Relaxed structures: In0.8125Ga0.1875As/AlAs0.125Sb0.875 on InP(001)

Each layer is strained to the substrate's lattice, and an alloy is one quasirandom cell.

A superlattice of the two layers (Al24As28Ga5In19Sb20), relaxed in r2SCAN:
96
Lattice="8.3226 0 0 0 8.3226 0 0 0 37.3063" pbc="T T T"
In 4.183 0.063 0.697
Ga 4.155 4.109 0.659
In 0.003 4.176 0.744
In 8.286 8.305 0.851
As 2.202 4.137 2.156
As 6.124 4.23 2.204
As 2.126 0.015 2.297
As 6.178 8.23 2.394
In 2.13 2.12 3.819
In 6.201 2.123 3.803
In 2.139 6.196 3.778
Ga 6.171 6.18 3.775
As 8.222 6.215 5.179
As 0 2.086 5.314
As 4.252 6.135 5.346
As 4.169 2.178 5.445
In 8.31 4.187 6.842
In 8.303 8.281 6.838
Ga 4.181 4.177 6.859
In 4.178 8.296 6.863
As 2.18 4.177 8.304
As 6.148 4.164 8.327
As 2.085 8.311 8.427
As 6.237 8.318 8.451
In 2.127 2.127 9.968
In 6.206 2.124 9.967
In 2.128 6.199 9.967
In 6.202 6.198 9.966
As 8.314 2.105 11.501
As 8.322 6.212 11.473
As 4.183 2.188 11.639
As 4.17 6.138 11.612
In 8.298 8.302 13.034
Ga 4.194 4.184 13.113
In 8.291 4.177 13.095
In 4.182 8.306 13.086
As 2.173 4.169 14.516
As 2.062 8.319 14.586
As 6.155 4.255 14.658
As 6.257 8.217 14.682
In 2.099 2.102 16.107
In 6.229 2.066 16.147
In 2.081 6.224 16.13
Ga 6.235 6.25 16.166
As 4.236 6.268 17.646
As 0.022 2.073 17.703
As 4.143 2.056 17.731
As 8.245 6.243 17.664
Al 4.177 4.181 18.984
Al 8.306 4.152 19.016
Al 0.077 0.008 19.078
Al 4.089 8.306 19.078
As 2.094 0.01 20.556
Sb 6.235 0.023 20.608
Sb 6.223 4.13 20.619
Sb 2.097 4.166 20.579
Al 2.085 6.357 22.043
Al 2.171 1.984 22.105
Al 6.243 6.243 22.157
Al 6.132 2.071 22.254
Sb 0.028 2.066 23.685
As 4.116 2.06 23.683
Sb 0.033 6.259 23.699
Sb 4.132 6.255 23.7
Al 4.151 0.104 25.203
Al 4.137 4.052 25.183
Al 0.003 0.006 25.305
Al 0.018 4.157 25.282
Sb 6.212 0.018 26.85
Sb 2.105 0.014 26.86
Sb 2.104 4.147 26.864
Sb 6.217 4.148 26.853
Al 2.079 2.079 28.47
Al 6.245 2.066 28.486
Al 2.093 6.245 28.454
Al 6.226 6.262 28.469
Sb 0.015 2.047 30.084
Sb 4.148 2.059 30.072
Sb 0.014 6.279 30.092
Sb 4.145 6.273 30.083
Al 0.006 4.145 31.647
Al 4.156 4.161 31.629
Al 4.059 0.012 31.728
Al 0.108 0.024 31.781
Sb 2.094 4.135 33.245
Sb 6.23 4.127 33.229
As 2.12 0.05 33.266
Sb 6.21 0.034 33.255
Al 2.107 6.347 34.685
Al 2.196 2.004 34.842
Al 6.234 6.232 34.782
Al 6.106 2.092 34.908
Sb 8.318 2.04 36.32
Sb 4.143 6.177 36.346
Sb 0.035 6.284 36.283
As 4.146 2.155 36.398
